Relaxed surfaces of Al2CdSe4 (I-42m)

Miller indices refer to the conventional cell with roughly a = 5.5 Å, c = 11.2 Å. A slab's termination, or an adsorbate's site, needn't be the most stable one. Unless it was free, the lattice is the bulk crystal's, which may come from another functional.

A (103) slab (8 Al, 4 Cd and 16 Se atoms), relaxed in r2SCAN+rVV10:
28
Lattice="5.412 0 0 -2.706 9.9946 0 0 0 25.9762" pbc="T T F"
Se 1.071 9.214 6.835
Se 1.397 5.332 6.921
Al 0.31 7.236 7.663
Cd 2.95 0.943 8.439
Se 4.231 3.243 8.495
Al 2.683 5.071 8.86
Se -1.548 7.191 9.174
Se 1.169 0.838 10.325
Al -0.001 2.938 10.559
Se 1.509 4.748 10.973
Cd -0.116 6.781 11.351
Se 1.44 8.881 11.73
Al 2.662 0.717 12.211
Se 3.892 2.771 12.441
Se -1.52 6.437 13.535
Al 2.662 8.491 13.765
Se 1.44 0.327 14.246
Cd -0.116 2.427 14.625
Se 1.509 4.46 15.004
Al -0.001 6.27 15.417
Se 1.169 8.37 15.652
Se 3.864 2.017 16.802
Al 2.683 4.137 17.116
Se -1.181 5.965 17.481
Cd 2.95 8.265 17.537
Al 0.31 1.972 18.313
Se 1.397 3.876 19.055
Se -1.635 9.988 19.141

A (001) slab (12 Al, 6 Cd and 24 Se atoms), relaxed in r2SCAN+rVV10:
42
Lattice="5.412 0 0 0 10.8239 0 0 0 31.8706" pbc="T T F"
Cd 5.409 0.004 8.056
Se 1.709 1.694 8.53
Se 4.066 4.073 8.46
Se 1.349 6.748 8.458
Se 3.702 9.131 8.528
Al 2.707 5.41 9.877
Al 2.705 0.001 10.026
Al 5.395 2.904 9.965
Al 0.018 7.92 9.96
Se 4.271 1.226 11.357
Se 1.137 9.599 11.354
Se 1.257 4.245 11.455
Se 4.159 6.577 11.451
Cd 2.728 2.694 12.944
Cd 2.684 8.129 12.93
Se 1.213 1.204 14.49
Se 4.216 4.197 14.499
Se 1.207 6.629 14.498
Se 4.187 9.617 14.489
Al 0.007 2.702 15.94
Al 2.713 5.416 15.93
Al 5.405 8.122 15.931
Al 2.699 10.82 15.94
Se 3.912 1.489 17.372
Se 1.51 3.921 17.371
Se 3.919 6.914 17.38
Se 1.481 9.325 17.382
Cd 0.022 5.424 18.927
Cd 5.39 10.813 18.94
Se 1.453 1.541 20.419
Se 3.963 3.873 20.416
Se 1.565 6.892 20.513
Se 3.843 9.343 20.516
Al 5.411 8.117 21.845
Al 2.724 0.198 21.911
Al 2.689 5.214 21.905
Al 0.001 2.708 21.993
Se 4.415 6.424 23.341
Se 0.996 9.81 23.342
Se 4.055 1.37 23.412
Se 1.36 4.045 23.411
Cd 2.703 8.114 23.815

A (102) slab (12 Al, 6 Cd and 24 Se atoms), relaxed in r2SCAN+rVV10:
42
Lattice="5.412 0 0 0 15.9098 0 0 0 24.577" pbc="T T F"
Se 1.07 13.723 6.307
Se 1.026 6.017 6.907
Se 1.527 2.102 7.215
Se 1.435 9.961 7.202
Al 0.323 11.951 7.545
Cd 0.276 15.693 7.596
Al 0.302 4.082 7.774
Cd 2.512 6.316 9.003
Se 3.88 12.239 9.034
Se 4.258 8.265 9.17
Al 2.704 10.088 9.172
Al 2.726 2.102 9.316
Se 3.888 0.019 9.442
Se 4.043 4.073 9.423
Se 1.165 2.345 11.134
Cd 5.303 12.142 11.243
Se 1.426 14.313 11.198
Al 5.369 0.287 11.33
Al 5.408 8.234 11.293
Se 1.523 10.119 11.304
Se 1.25 6.192 11.379
Se 3.956 8.468 13.198
Al 2.663 14.373 13.247
Cd 2.597 2.518 13.334
Se 4.229 4.541 13.273
Al 2.702 6.426 13.284
Se 4.131 0.346 13.379
Se 3.871 12.315 13.443
Se 1.182 14.641 15.135
Se 1.337 10.587 15.154
Al 0.02 12.558 15.261
Al 5.409 4.571 15.405
Se 1.552 6.395 15.407
Se 1.174 2.421 15.543
Cd 5.218 8.344 15.574
Al 3.008 10.578 16.803
Al 3.029 2.709 17.032
Cd 2.982 14.877 16.981
Se 4.141 4.699 17.375
Se 4.233 12.558 17.362
Se 3.732 8.643 17.67
Se 3.776 0.937 18.27

A (103) slab (12 Al, 6 Cd and 24 Se atoms), relaxed in r2SCAN+rVV10 with the first 14 atoms held:
42
Lattice="5.412 0 0 -2.706 9.9946 0 0 0 32.2901" pbc="T T F"
Se -1.512 6.444 13.504
Al 2.706 8.502 13.777
Se 1.512 0.307 14.236
Cd 0 2.406 14.567
Se 1.512 4.505 14.897
Al 0 6.304 15.356
Se 1.194 8.363 15.629
Se 3.9 2.049 16.661
Al 2.706 4.107 16.934
Se -1.194 5.906 17.393
Cd 2.706 8.005 17.724
Se 1.512 0.109 18.054
Al 0 1.909 18.513
Se 1.194 3.967 18.786
Se 1.111 9.214 6.81
Se 1.438 5.33 6.897
Al 0.352 7.234 7.636
Cd 2.984 0.937 8.417
Se 4.267 3.239 8.467
Al 2.724 5.07 8.836
Se -1.505 7.189 9.149
Se 1.207 0.836 10.303
Al 0.036 2.937 10.53
Se 1.544 4.748 10.946
Cd -0.077 6.788 11.332
Se 1.488 8.877 11.728
Al 2.706 0.71 12.185
Se 3.94 2.762 12.417
Se 1.234 7.649 19.873
Al 0 9.701 20.105
Se 4.194 1.534 20.562
Cd 2.628 3.623 20.958
Se -1.162 5.663 21.344
Al 2.742 7.474 21.76
Se -1.499 9.575 21.987
Se 1.201 3.222 23.141
Al 0.018 5.341 23.454
Se 1.561 7.172 23.823
Cd 0.278 9.474 23.873
Al 3.058 3.177 24.654
Se -1.268 5.081 25.393
Se 3.817 1.197 25.48
